Relaxed structures from a DFT study of these cases:
- a 2-atom Ag cluster on Si(111), with one CH3 on each top Si atom
- a single Ag adatom on Si(111), with one CH3 on each top Si atom
- a 3-atom Ag cluster on Si(111), with one CH3 on each top Si atom
- a 4-atom Ag cluster on Si(111), with one CH3 on each top Si atom
- a 5-atom Ag cluster on Si(111), with one CH3 on each top Si atom
- a 6-atom Ag cluster on Si(111), with one CH3 on each top Si atom

They can include metastable forms and reference structures, such as a clean host or a free molecule. Learned potentials proposed many of the starting structures, and made any amorphous part.

A slab (AgC9H36Si54, net moment 1 μB), relaxed in r2SCAN+rVV10 with the first 27 atoms held:
100
Lattice="11.531 0 0 -5.7655 9.9861 0 0 0 29.4" pbc="T T F"
H 1.919 1.111 2
H 5.762 1.111 2
H 9.606 1.111 2
H -0.003 4.44 2
H 3.841 4.44 2
H 7.684 4.44 2
H -1.925 7.769 2
H 1.919 7.769 2
H 5.762 7.769 2
Si 1.919 1.111 3.496
Si 5.762 1.111 3.496
Si 9.606 1.111 3.496
Si -0.003 4.44 3.496
Si 3.841 4.44 3.496
Si 7.684 4.44 3.496
Si -1.925 7.769 3.496
Si 1.919 7.769 3.496
Si 5.762 7.769 3.496
Si 3.841 0.002 4.28
Si 7.684 0.002 4.28
Si 11.528 0.002 4.28
Si 1.919 3.33 4.28
Si 5.762 3.33 4.28
Si 9.606 3.33 4.28
Si -0.003 6.659 4.28
Si 3.841 6.659 4.28
Si 7.684 6.659 4.28
Si 3.836 0.004 6.634
Si 7.681 0.004 6.634
Si 11.526 0.003 6.633
Si 1.915 3.332 6.634
Si 5.759 3.332 6.634
Si 9.602 3.332 6.634
Si -0.007 6.661 6.634
Si 3.838 6.661 6.634
Si 7.68 6.661 6.634
Si -0.009 2.223 7.427
Si 3.834 2.224 7.43
Si 7.678 2.224 7.429
Si -1.932 5.553 7.428
Si 1.913 5.553 7.426
Si 5.756 5.553 7.43
Si -3.852 8.881 7.431
Si -0.01 8.882 7.428
Si 3.835 8.882 7.427
Si -0.009 2.223 9.78
Si 3.834 2.227 9.784
Si 7.677 2.228 9.783
Si -1.934 5.557 9.781
Si 1.912 5.556 9.78
Si 5.756 5.556 9.784
Si -3.852 8.884 9.786
Si -0.012 8.887 9.781
Si 3.838 8.886 9.78
Si 1.91 1.119 10.584
Si 5.753 1.12 10.583
Si 9.596 1.119 10.582
Si -0.015 4.444 10.568
Si 3.831 4.448 10.582
Si 7.674 4.447 10.583
Si -1.933 7.775 10.584
Si 1.91 7.779 10.569
Si 5.754 7.776 10.584
C 1.902 1.119 12.49
C 5.748 1.115 12.488
C 9.592 1.114 12.487
C -0.02 4.445 12.475
C 3.824 4.447 12.489
C 7.671 4.443 12.488
C -1.934 7.772 12.49
C 1.91 7.773 12.477
C 5.749 7.772 12.489
H 0.369 5.398 12.849
H 2.511 0.302 12.882
H 6.369 0.307 12.877
H 10.202 0.297 12.876
H 0.889 0.999 12.877
H 4.737 0.979 12.876
H 8.58 0.994 12.877
H 9.994 2.049 12.881
H 2.302 2.055 12.883
H 6.135 2.056 12.881
H 0.608 3.646 12.872
H 4.426 3.629 12.885
H 8.283 3.627 12.877
H -1.027 4.318 12.877
H 2.808 4.332 12.875
H 6.659 4.319 12.877
H 4.226 5.382 12.883
H 8.07 5.379 12.882
H -1.316 6.962 12.882
H 2.529 6.953 12.852
H 6.371 6.964 12.878
H -2.944 7.641 12.881
H 0.898 7.641 12.867
H 4.739 7.637 12.88
H -1.541 8.712 12.883
H 2.308 8.704 12.883
H 6.137 8.714 12.882
Ag 1.58 5.767 15.085

A slab (AgC9H36Si54, net moment 1 μB), relaxed in r2SCAN+rVV10 with the first 27 atoms held:
100
Lattice="11.531 0 0 -5.7655 9.9861 0 0 0 29.4" pbc="T T F"
H 1.919 1.111 2
H 5.762 1.111 2
H 9.606 1.111 2
H -0.003 4.44 2
H 3.841 4.44 2
H 7.684 4.44 2
H -1.925 7.769 2
H 1.919 7.769 2
H 5.762 7.769 2
Si 1.919 1.111 3.496
Si 5.762 1.111 3.496
Si 9.606 1.111 3.496
Si -0.003 4.44 3.496
Si 3.841 4.44 3.496
Si 7.684 4.44 3.496
Si -1.925 7.769 3.496
Si 1.919 7.769 3.496
Si 5.762 7.769 3.496
Si 3.841 0.002 4.28
Si 7.684 0.002 4.28
Si 11.528 0.002 4.28
Si 1.919 3.33 4.28
Si 5.762 3.33 4.28
Si 9.606 3.33 4.28
Si -0.003 6.659 4.28
Si 3.841 6.659 4.28
Si 7.684 6.659 4.28
Si 3.841 0.001 6.627
Si 7.684 0.002 6.627
Si 11.528 0.001 6.627
Si 1.919 3.33 6.627
Si 5.764 3.329 6.627
Si 9.606 3.329 6.627
Si -0.003 6.658 6.627
Si 3.841 6.658 6.627
Si 7.685 6.658 6.627
Si -0.003 2.22 7.409
Si 3.842 2.22 7.409
Si 7.685 2.22 7.413
Si -1.924 5.548 7.409
Si 1.92 5.548 7.41
Si 5.763 5.548 7.409
Si -3.846 8.877 7.408
Si -0.002 8.877 7.409
Si 3.841 8.878 7.409
Si -0.003 2.221 9.757
Si 3.845 2.221 9.758
Si 7.686 2.22 9.763
Si -1.923 5.546 9.757
Si 1.921 5.549 9.758
Si 5.764 5.546 9.757
Si -3.844 8.877 9.756
Si 0.001 8.878 9.757
Si 3.84 8.879 9.757
Si 1.921 1.113 10.539
Si 0 4.439 10.548
Si 3.842 4.439 10.548
Si -1.92 7.766 10.539
Si 1.921 7.767 10.548
Si 5.763 7.766 10.539
Si 5.764 1.109 10.55
Si 9.61 1.11 10.55
Si 7.687 4.44 10.55
C 1.921 1.111 12.447
C -1.924 7.765 12.447
C 5.761 7.768 12.447
C 5.76 1.104 12.456
C 9.613 1.109 12.456
C -0.001 4.439 12.454
C 3.841 4.439 12.454
C 7.682 4.443 12.456
C 1.919 7.766 12.454
H 2.513 0.272 12.829
H 6.373 0.29 12.846
H 10.228 0.298 12.849
H 0.907 1.011 12.839
H 4.748 0.977 12.846
H 8.602 0.983 12.848
H 10.009 2.048 12.847
H 0.605 3.62 12.846
H 4.447 3.621 12.846
H -1.014 4.322 12.843
H 2.828 4.323 12.842
H 6.67 4.317 12.843
H 0.404 5.373 12.845
H 4.245 5.374 12.846
H 8.076 5.382 12.849
H 2.524 6.946 12.845
H 6.353 6.94 12.842
H -2.948 7.668 12.826
H 0.906 7.65 12.842
H 4.75 7.682 12.849
H -1.507 8.693 12.842
H 2.325 8.7 12.847
H 6.191 8.701 12.829
H 2.35 2.029 12.853
H 6.156 2.041 12.852
H 8.296 3.631 12.851
H -1.343 6.934 12.852
Ag -3.846 8.882 14.956

A slab (AgC9H36Si54, net moment 1 μB), relaxed in r2SCAN+rVV10 with the first 27 atoms held:
100
Lattice="11.531 0 0 -5.7655 9.9861 0 0 0 29.4" pbc="T T F"
H 1.919 1.111 2
H 5.762 1.111 2
H 9.606 1.111 2
H -0.003 4.44 2
H 3.841 4.44 2
H 7.684 4.44 2
H -1.925 7.769 2
H 1.919 7.769 2
H 5.762 7.769 2
Si 1.919 1.111 3.496
Si 5.762 1.111 3.496
Si 9.606 1.111 3.496
Si -0.003 4.44 3.496
Si 3.841 4.44 3.496
Si 7.684 4.44 3.496
Si -1.925 7.769 3.496
Si 1.919 7.769 3.496
Si 5.762 7.769 3.496
Si 3.841 0.002 4.28
Si 7.684 0.002 4.28
Si 11.528 0.002 4.28
Si 1.919 3.33 4.28
Si 5.762 3.33 4.28
Si 9.606 3.33 4.28
Si -0.003 6.659 4.28
Si 3.841 6.659 4.28
Si 7.684 6.659 4.28
Si 3.84 0.002 6.629
Si 7.684 0.003 6.629
Si 11.527 0.002 6.629
Si 1.918 3.33 6.629
Si 5.762 3.33 6.629
Si 9.605 3.33 6.629
Si -0.004 6.659 6.629
Si 3.84 6.659 6.629
Si 7.684 6.659 6.629
Si -0.004 2.221 7.411
Si 3.84 2.221 7.412
Si 7.683 2.221 7.415
Si -1.926 5.549 7.411
Si 1.918 5.55 7.412
Si 5.762 5.549 7.412
Si -3.848 8.878 7.41
Si -0.003 8.879 7.411
Si 3.84 8.879 7.412
Si -0.006 2.223 9.762
Si 3.842 2.223 9.762
Si 7.683 2.221 9.766
Si -1.926 5.547 9.761
Si 5.761 5.548 9.762
Si 1.918 5.55 9.762
Si -3.848 8.879 9.761
Si -0.001 8.88 9.761
Si 3.838 8.88 9.762
Si 1.918 1.114 10.543
Si -1.923 7.768 10.541
Si 5.76 7.768 10.544
Si 5.761 1.111 10.554
Si 9.605 1.112 10.554
Si -0.003 4.441 10.552
Si 3.839 4.441 10.553
Si 7.683 4.441 10.554
Si 1.918 7.769 10.552
C -1.929 7.766 12.449
C 1.917 1.112 12.451
C 5.758 1.107 12.46
C 9.607 1.111 12.46
C -0.008 4.441 12.458
C 3.836 4.438 12.458
C 7.678 4.443 12.46
C 1.916 7.768 12.458
C 5.757 7.768 12.452
H 2.537 0.294 12.833
H 0.907 0.979 12.843
H -1.02 4.318 12.846
H 2.823 4.318 12.846
H 6.666 4.315 12.847
H 6.376 6.959 12.846
H -2.951 7.647 12.824
H 0.903 7.649 12.847
H -1.532 8.703 12.845
H 6.154 8.713 12.837
H 6.375 0.296 12.85
H 10.223 0.301 12.853
H 4.747 0.976 12.851
H 8.596 0.983 12.851
H 2.315 2.045 12.855
H 6.151 2.046 12.854
H 9.999 2.051 12.851
H 0.603 3.627 12.851
H 4.444 3.621 12.85
H 8.293 3.631 12.854
H 0.39 5.378 12.85
H 4.237 5.373 12.853
H 8.071 5.382 12.855
H -1.331 6.948 12.856
H 2.523 6.951 12.85
H 4.749 7.646 12.851
H 2.318 8.703 12.851
Ag -3.767 8.857 15.002

A slab (AgC9H36Si54, net moment 1 μB), relaxed in PBEsol with the first 27 atoms held:
100
Lattice="11.531 0 0 -5.7655 9.9861 0 0 0 29.4" pbc="T T F"
H 1.919 1.111 2
H 5.762 1.111 2
H 9.606 1.111 2
H -0.003 4.44 2
H 3.841 4.44 2
H 7.684 4.44 2
H -1.925 7.769 2
H 1.919 7.769 2
H 5.762 7.769 2
Si 1.919 1.111 3.496
Si 5.762 1.111 3.496
Si 9.606 1.111 3.496
Si -0.003 4.44 3.496
Si 3.841 4.44 3.496
Si 7.684 4.44 3.496
Si -1.925 7.769 3.496
Si 1.919 7.769 3.496
Si 5.762 7.769 3.496
Si 3.841 0.002 4.28
Si 7.684 0.002 4.28
Si 11.528 0.002 4.28
Si 1.919 3.33 4.28
Si 5.762 3.33 4.28
Si 9.606 3.33 4.28
Si -0.003 6.659 4.28
Si 3.841 6.659 4.28
Si 7.684 6.659 4.28
Si 3.84 0.002 6.626
Si 7.684 0.003 6.625
Si 11.528 0.002 6.626
Si 1.919 3.331 6.625
Si 5.762 3.33 6.625
Si 9.605 3.33 6.625
Si -0.003 6.659 6.625
Si 3.84 6.659 6.625
Si 7.684 6.659 6.626
Si -0.004 2.222 7.405
Si 3.84 2.221 7.406
Si 7.684 2.221 7.408
Si -1.925 5.55 7.406
Si 1.919 5.55 7.406
Si 5.762 5.549 7.405
Si -3.847 8.878 7.408
Si -0.003 8.879 7.405
Si 3.84 8.878 7.405
Si -0.005 2.223 9.752
Si 3.843 2.222 9.753
Si 7.684 2.221 9.755
Si -1.925 5.547 9.753
Si 1.919 5.55 9.753
Si 5.762 5.548 9.751
Si -3.847 8.879 9.758
Si -0.001 8.88 9.752
Si 3.838 8.88 9.753
Si 1.919 1.115 10.536
Si 5.762 1.111 10.543
Si 9.606 1.112 10.543
Si -0.003 4.441 10.542
Si 3.84 4.441 10.542
Si 7.684 4.441 10.543
Si -1.922 7.767 10.536
Si 1.918 7.768 10.542
Si 5.759 7.768 10.536
C 1.901 1.128 12.445
C 5.76 1.111 12.448
C 9.607 1.111 12.448
C -0.004 4.442 12.447
C 3.838 4.44 12.447
C 7.684 4.442 12.448
C 5.756 7.745 12.445
C -1.903 7.776 12.445
C 1.919 7.768 12.447
H 6.41 0.314 12.841
H 10.257 0.314 12.842
H 4.744 0.946 12.841
H 8.591 0.946 12.841
H 0.874 1.001 12.824
H 2.3 2.072 12.848
H 6.125 2.072 12.842
H 9.971 2.072 12.841
H 0.64 3.641 12.841
H 4.482 3.638 12.841
H 8.334 3.646 12.842
H -1.021 4.286 12.839
H 2.821 4.283 12.838
H 6.668 4.277 12.84
H 0.369 5.401 12.839
H 4.21 5.398 12.841
H 8.048 5.404 12.842
H 6.378 6.919 12.824
H -1.284 6.959 12.848
H 2.563 6.965 12.839
H 0.903 7.612 12.84
H 4.738 7.62 12.846
H -1.501 8.729 12.824
H 2.293 8.726 12.841
H 2.515 0.301 12.855
H -2.927 7.656 12.855
H 6.166 8.691 12.856
Ag -3.85 8.882 14.875

A slab (AgC9H36Si54, net moment 1 μB), relaxed in rev-vdW-DF2 with the first 27 atoms held:
100
Lattice="11.531 0 0 -5.7655 9.9861 0 0 0 29.4" pbc="T T F"
H 1.919 1.111 2
H 5.762 1.111 2
H 9.606 1.111 2
H -0.003 4.44 2
H 3.841 4.44 2
H 7.684 4.44 2
H -1.925 7.769 2
H 1.919 7.769 2
H 5.762 7.769 2
Si 1.919 1.111 3.496
Si 5.762 1.111 3.496
Si 9.606 1.111 3.496
Si -0.003 4.44 3.496
Si 3.841 4.44 3.496
Si 7.684 4.44 3.496
Si -1.925 7.769 3.496
Si 1.919 7.769 3.496
Si 5.762 7.769 3.496
Si 3.841 0.002 4.28
Si 7.684 0.002 4.28
Si 11.528 0.002 4.28
Si 1.919 3.33 4.28
Si 5.762 3.33 4.28
Si 9.606 3.33 4.28
Si -0.003 6.659 4.28
Si 3.841 6.659 4.28
Si 7.684 6.659 4.28
Si 3.841 0.002 6.636
Si 7.684 0.002 6.636
Si 11.528 0.002 6.636
Si 1.919 3.33 6.636
Si 5.763 3.33 6.636
Si 9.605 3.33 6.636
Si -0.003 6.659 6.636
Si 3.841 6.659 6.636
Si 7.684 6.659 6.636
Si -0.004 2.221 7.428
Si 3.841 2.221 7.428
Si 7.684 2.221 7.431
Si -1.925 5.549 7.428
Si 1.919 5.549 7.429
Si 5.762 5.549 7.428
Si -3.847 8.878 7.428
Si -0.003 8.878 7.428
Si 3.84 8.879 7.428
Si -0.004 2.221 9.784
Si 3.843 2.222 9.784
Si 7.684 2.221 9.79
Si -1.925 5.548 9.784
Si 1.919 5.549 9.785
Si 5.763 5.548 9.784
Si -3.846 8.878 9.785
Si -0.002 8.879 9.784
Si 3.839 8.879 9.784
Si 1.919 1.113 10.574
Si 5.762 1.11 10.583
Si 9.607 1.111 10.583
Si -0.002 4.44 10.581
Si 3.841 4.44 10.581
Si 7.684 4.441 10.583
Si -1.923 7.767 10.575
Si 1.919 7.768 10.581
Si 5.761 7.768 10.575
C 1.913 1.115 12.492
C 5.758 1.108 12.498
C 9.611 1.108 12.498
C -0.002 4.44 12.496
C 3.84 4.44 12.496
C 7.684 4.445 12.498
C -1.919 7.771 12.493
C 1.918 7.767 12.496
C 5.762 7.762 12.493
H 2.524 0.287 12.884
H 6.394 0.303 12.892
H 10.249 0.304 12.892
H 0.892 0.996 12.881
H 4.742 0.958 12.892
H 8.596 0.958 12.893
H 2.321 2.053 12.895
H 6.136 2.061 12.895
H 9.989 2.062 12.893
H 0.629 3.631 12.891
H 4.471 3.631 12.891
H 8.321 3.642 12.895
H -1.019 4.298 12.89
H 2.823 4.297 12.889
H 6.668 4.295 12.892
H 0.382 5.392 12.89
H 4.224 5.392 12.891
H 8.06 5.4 12.893
H -1.31 6.95 12.896
H 6.375 6.937 12.883
H 2.549 6.958 12.89
H 0.902 7.626 12.89
H 4.745 7.646 12.895
H -2.942 7.654 12.885
H -1.514 8.716 12.883
H 2.304 8.718 12.891
H 6.173 8.705 12.886
Ag -3.844 8.893 15.295

A slab (Ag2C9H36Si54), relaxed in r2SCAN+rVV10 with the first 27 atoms held:
101
Lattice="11.531 0 0 -5.7655 9.9861 0 0 0 29.4" pbc="T T F"
H 1.919 1.111 2
H 5.762 1.111 2
H 9.606 1.111 2
H -0.003 4.44 2
H 3.841 4.44 2
H 7.684 4.44 2
H -1.925 7.769 2
H 1.919 7.769 2
H 5.762 7.769 2
Si 1.919 1.111 3.496
Si 5.762 1.111 3.496
Si 9.606 1.111 3.496
Si -0.003 4.44 3.496
Si 3.841 4.44 3.496
Si 7.684 4.44 3.496
Si -1.925 7.769 3.496
Si 1.919 7.769 3.496
Si 5.762 7.769 3.496
Si 3.841 0.002 4.28
Si 7.684 0.002 4.28
Si 11.528 0.002 4.28
Si 1.919 3.33 4.28
Si 5.762 3.33 4.28
Si 9.606 3.33 4.28
Si -0.003 6.659 4.28
Si 3.841 6.659 4.28
Si 7.684 6.659 4.28
Si 3.841 0 6.628
Si 7.683 0.002 6.629
Si 11.527 0.002 6.628
Si 1.919 3.332 6.628
Si 5.766 3.331 6.627
Si 9.604 3.333 6.628
Si -0.004 6.66 6.629
Si 3.84 6.659 6.629
Si 7.684 6.658 6.628
Si -0.005 2.223 7.406
Si 3.843 2.222 7.405
Si 7.685 2.22 7.415
Si 5.762 5.549 7.411
Si -1.925 5.551 7.415
Si 1.918 5.551 7.413
Si -3.848 8.877 7.41
Si -0.004 8.878 7.415
Si 3.839 8.878 7.413
Si -0.015 2.231 9.754
Si 3.851 2.228 9.752
Si 7.685 2.221 9.766
Si 5.763 5.549 9.76
Si -1.928 5.553 9.765
Si 1.918 5.552 9.762
Si -3.85 8.874 9.76
Si -0.006 8.878 9.766
Si 3.837 8.878 9.762
Si 1.917 1.122 10.502
Si 5.763 1.111 10.556
Si 9.607 1.109 10.556
Si -0.004 4.446 10.554
Si 3.839 4.443 10.551
Si 7.684 4.44 10.555
Si -1.928 7.771 10.561
Si 1.917 7.769 10.556
Si 5.757 7.766 10.55
C 1.944 1.113 12.418
C 5.775 1.115 12.461
C 9.625 1.109 12.461
C -0.006 4.442 12.46
C 3.836 4.431 12.457
C 7.684 4.441 12.46
C 5.747 7.74 12.455
C -1.926 7.776 12.47
C 1.918 7.767 12.462
H 2.616 0.296 12.722
H 6.389 0.299 12.847
H 10.232 0.288 12.85
H 0.93 0.943 12.798
H 2.325 2.049 12.829
H 6.182 2.051 12.847
H 4.44 3.609 12.844
H -1.019 4.328 12.849
H 2.823 4.319 12.845
H 6.671 4.327 12.85
H 8.089 5.377 12.848
H 6.359 6.923 12.841
H 4.735 7.615 12.842
H 4.77 0.996 12.87
H 8.617 0.993 12.862
H 10.035 2.042 12.851
H 0.598 3.623 12.854
H 8.291 3.623 12.852
H 0.401 5.376 12.852
H 4.244 5.362 12.854
H -1.34 6.943 12.863
H 2.516 6.942 12.852
H -2.937 7.688 12.875
H 0.905 7.662 12.854
H -1.491 8.698 12.86
H 2.336 8.696 12.855
H 6.143 8.669 12.879
Ag -3.959 9.84 14.743
Ag -4.047 8.787 17.039

A slab (Ag2C9H36Si54), relaxed in r2SCAN+rVV10 with the first 27 atoms held:
101
Lattice="11.531 0 0 -5.7655 9.9861 0 0 0 29.4" pbc="T T F"
H 1.919 1.111 2
H 5.762 1.111 2
H 9.606 1.111 2
H -0.003 4.44 2
H 3.841 4.44 2
H 7.684 4.44 2
H -1.925 7.769 2
H 1.919 7.769 2
H 5.762 7.769 2
Si 1.919 1.111 3.496
Si 5.762 1.111 3.496
Si 9.606 1.111 3.496
Si -0.003 4.44 3.496
Si 3.841 4.44 3.496
Si 7.684 4.44 3.496
Si -1.925 7.769 3.496
Si 1.919 7.769 3.496
Si 5.762 7.769 3.496
Si 3.841 0.002 4.28
Si 7.684 0.002 4.28
Si 11.528 0.002 4.28
Si 1.919 3.33 4.28
Si 5.762 3.33 4.28
Si 9.606 3.33 4.28
Si -0.003 6.659 4.28
Si 3.841 6.659 4.28
Si 7.684 6.659 4.28
Si 3.84 0.002 6.628
Si 7.684 0.002 6.629
Si 11.528 0.002 6.63
Si -1.924 3.33 6.629
Si 1.918 3.33 6.628
Si 5.762 3.331 6.629
Si -3.847 6.661 6.629
Si -0.007 6.658 6.627
Si 3.84 6.66 6.629
Si -0.002 2.221 7.415
Si 3.839 2.221 7.409
Si 7.685 2.222 7.41
Si -1.927 5.549 7.415
Si 1.916 5.551 7.407
Si 5.763 5.551 7.41
Si -3.847 8.88 7.415
Si -0.004 8.876 7.407
Si 3.84 8.879 7.413
Si -0.002 2.221 9.767
Si 3.841 2.223 9.757
Si 7.685 2.22 9.759
Si -1.928 5.549 9.768
Si 1.913 5.553 9.754
Si 5.761 5.553 9.759
Si -3.847 8.881 9.767
Si -0.004 8.874 9.754
Si 3.839 8.879 9.763
Si 5.763 1.106 10.534
Si 3.835 4.445 10.535
Si 1.917 7.769 10.549
Si 1.923 1.115 10.557
Si 9.605 1.112 10.552
Si -0.003 4.441 10.552
Si 7.678 4.438 10.553
Si -1.925 7.769 10.552
Si 5.761 7.771 10.552
C 5.768 1.094 12.434
C 3.829 4.451 12.435
C 1.936 1.122 12.468
C 9.604 1.119 12.458
C -0.003 4.441 12.459
C 7.664 4.431 12.465
C -1.924 7.768 12.458
C 1.915 7.767 12.454
C 5.759 7.772 12.458
H 6.397 0.295 12.831
H 4.762 0.954 12.834
H 6.138 2.039 12.838
H 2.354 2.059 12.847
H 9.983 2.067 12.844
H 4.44 3.638 12.836
H -1.016 4.332 12.849
H 2.82 4.324 12.833
H 6.642 4.302 12.835
H 4.227 5.385 12.836
H -1.303 6.96 12.849
H 2.524 6.95 12.846
H -2.935 7.633 12.847
H 0.903 7.648 12.844
H 4.75 7.633 12.849
H 2.317 8.702 12.847
H 6.143 8.716 12.847
H 2.545 0.301 12.854
H 10.235 0.321 12.853
H 0.927 1.013 12.87
H 8.596 0.976 12.851
H 0.598 3.618 12.85
H 8.273 3.614 12.857
H 0.41 5.372 12.851
H 8.054 5.369 12.866
H 6.384 6.968 12.852
H -1.535 8.709 12.852
Ag 6.012 3.467 15.334
Ag 3.827 2.178 15.409

A slab (Ag2C9H36Si54), relaxed in r2SCAN+rVV10 with the first 27 atoms held:
101
Lattice="11.531 0 0 -5.7655 9.9861 0 0 0 29.4" pbc="T T F"
H 1.919 1.111 2
H 5.762 1.111 2
H 9.606 1.111 2
H -0.003 4.44 2
H 3.841 4.44 2
H 7.684 4.44 2
H -1.925 7.769 2
H 1.919 7.769 2
H 5.762 7.769 2
Si 1.919 1.111 3.496
Si 5.762 1.111 3.496
Si 9.606 1.111 3.496
Si -0.003 4.44 3.496
Si 3.841 4.44 3.496
Si 7.684 4.44 3.496
Si -1.925 7.769 3.496
Si 1.919 7.769 3.496
Si 5.762 7.769 3.496
Si 3.841 0.002 4.28
Si 7.684 0.002 4.28
Si 11.528 0.002 4.28
Si 1.919 3.33 4.28
Si 5.762 3.33 4.28
Si 9.606 3.33 4.28
Si -0.003 6.659 4.28
Si 3.841 6.659 4.28
Si 7.684 6.659 4.28
Si -0.003 0.004 6.626
Si 3.838 0.002 6.627
Si 7.683 0.003 6.627
Si 1.918 3.328 6.627
Si 5.762 3.33 6.628
Si 9.605 3.329 6.628
Si -0.005 6.658 6.627
Si 3.841 6.659 6.627
Si 7.683 6.659 6.627
Si -0.003 2.222 7.415
Si 3.841 2.22 7.413
Si 7.684 2.221 7.413
Si -1.926 5.548 7.411
Si 1.919 5.548 7.407
Si 5.762 5.549 7.412
Si -3.849 8.878 7.41
Si -0.005 8.878 7.407
Si 3.841 8.88 7.405
Si -0.002 2.221 9.765
Si 3.841 2.218 9.762
Si 7.684 2.221 9.761
Si -1.927 5.547 9.758
Si 1.92 5.538 9.754
Si 5.764 5.548 9.76
Si -3.849 8.88 9.758
Si -0.009 8.88 9.754
Si 3.85 8.883 9.752
Si 3.844 4.437 10.55
Si -1.93 7.766 10.542
Si 1.924 7.765 10.507
Si 1.92 1.11 10.555
Si 5.764 1.11 10.553
Si 9.606 1.113 10.552
Si -0.005 4.441 10.554
Si 7.684 4.438 10.553
Si 5.764 7.766 10.55
C -1.95 7.768 12.444
C 1.919 7.789 12.425
C 1.92 1.108 12.46
C 5.764 1.105 12.46
C 9.611 1.12 12.457
C 3.839 4.436 12.454
C 7.68 4.441 12.458
C 0.002 4.456 12.46
C 5.748 7.771 12.456
H 1.537 8.773 12.738
H 10.62 0.969 12.846
H 9.242 2.072 12.842
H 3.208 3.636 12.844
H 4.846 4.29 12.849
H -0.414 5.387 12.849
H 3.46 5.381 12.848
H 7.258 5.37 12.846
H 5.152 6.944 12.844
H -2.594 6.98 12.839
H 1.272 6.987 12.798
H 2.917 7.658 12.844
H -2.307 8.721 12.838
H 5.325 8.701 12.841
H 1.32 0.284 12.852
H 5.195 0.26 12.856
H 8.976 0.33 12.863
H 2.931 1 12.856
H 6.78 1.037 12.856
H 1.506 2.039 12.851
H 5.318 2.017 12.859
H -0.595 3.635 12.862
H 7.084 3.614 12.85
H 8.692 4.343 12.855
H 1.016 4.353 12.851
H -0.948 7.602 12.854
H 6.758 7.673 12.859
Ag 0.646 8.302 14.743
Ag -0.334 8.67 17.044

A slab (Ag2C9H36Si54), relaxed in r2SCAN+rVV10 with the first 27 atoms held:
101
Lattice="11.531 0 0 -5.7655 9.9861 0 0 0 29.4" pbc="T T F"
H 1.919 1.111 2
H 5.762 1.111 2
H 9.606 1.111 2
H -0.003 4.44 2
H 3.841 4.44 2
H 7.684 4.44 2
H -1.925 7.769 2
H 1.919 7.769 2
H 5.762 7.769 2
Si 1.919 1.111 3.496
Si 5.762 1.111 3.496
Si 9.606 1.111 3.496
Si -0.003 4.44 3.496
Si 3.841 4.44 3.496
Si 7.684 4.44 3.496
Si -1.925 7.769 3.496
Si 1.919 7.769 3.496
Si 5.762 7.769 3.496
Si 3.841 0.002 4.28
Si 7.684 0.002 4.28
Si 11.528 0.002 4.28
Si 1.919 3.33 4.28
Si 5.762 3.33 4.28
Si 9.606 3.33 4.28
Si -0.003 6.659 4.28
Si 3.841 6.659 4.28
Si 7.684 6.659 4.28
Si 3.839 0 6.628
Si 7.684 0.002 6.628
Si 11.526 0.002 6.628
Si 1.916 3.331 6.627
Si 5.761 3.332 6.628
Si 9.606 3.332 6.627
Si -0.003 6.656 6.627
Si 3.839 6.659 6.628
Si 7.683 6.659 6.628
Si -0.005 2.22 7.414
Si 3.838 2.221 7.407
Si 7.684 2.223 7.408
Si 1.919 5.549 7.416
Si -1.925 5.551 7.412
Si 5.761 5.551 7.413
Si -3.849 8.878 7.413
Si -0.003 8.876 7.406
Si 3.84 8.878 7.413
Si -0.007 2.222 9.763
Si 3.828 2.225 9.755
Si 7.687 2.225 9.756
Si -1.924 5.55 9.76
Si 1.918 5.548 9.766
Si 5.761 5.552 9.761
Si -3.849 8.878 9.761
Si -0.004 8.866 9.754
Si 3.84 8.878 9.762
Si 5.755 1.108 10.506
Si 7.683 4.444 10.549
Si 1.913 1.109 10.553
Si 9.604 1.11 10.554
Si -0.005 4.439 10.556
Si 3.842 4.44 10.555
Si -1.928 7.768 10.552
Si 1.92 7.768 10.554
Si 5.761 7.769 10.555
C 5.776 1.099 12.424
C 1.914 1.114 12.458
C 9.599 1.114 12.46
C -0.008 4.441 12.461
C 3.848 4.425 12.46
C 7.691 4.462 12.453
C -1.92 7.779 12.457
C 1.923 7.76 12.459
C 5.761 7.773 12.46
H 6.82 0.934 12.734
H 5.159 0.302 12.84
H 1.506 2.048 12.847
H 5.41 2.062 12.798
H 3.232 3.612 12.848
H -0.401 5.382 12.849
H 7.294 5.402 12.841
H 1.305 6.949 12.848
H 2.935 7.625 12.846
H -0.906 7.67 12.847
H -2.329 8.714 12.843
H 5.346 8.704 12.849
H 1.308 0.296 12.851
H 9.013 0.283 12.857
H 2.925 1.001 12.854
H 10.61 1.025 12.861
H 9.171 2.04 12.852
H -0.628 3.633 12.855
H 7.074 3.656 12.864
H 1.001 4.311 12.855
H 4.859 4.297 12.853
H 8.698 4.333 12.851
H 3.455 5.361 12.86
H 5.163 6.949 12.854
H -2.522 6.962 12.858
H 6.773 7.668 12.853
H 1.536 8.697 12.864
Ag 6.86 1.86 14.759
Ag 7.732 2.49 17.046
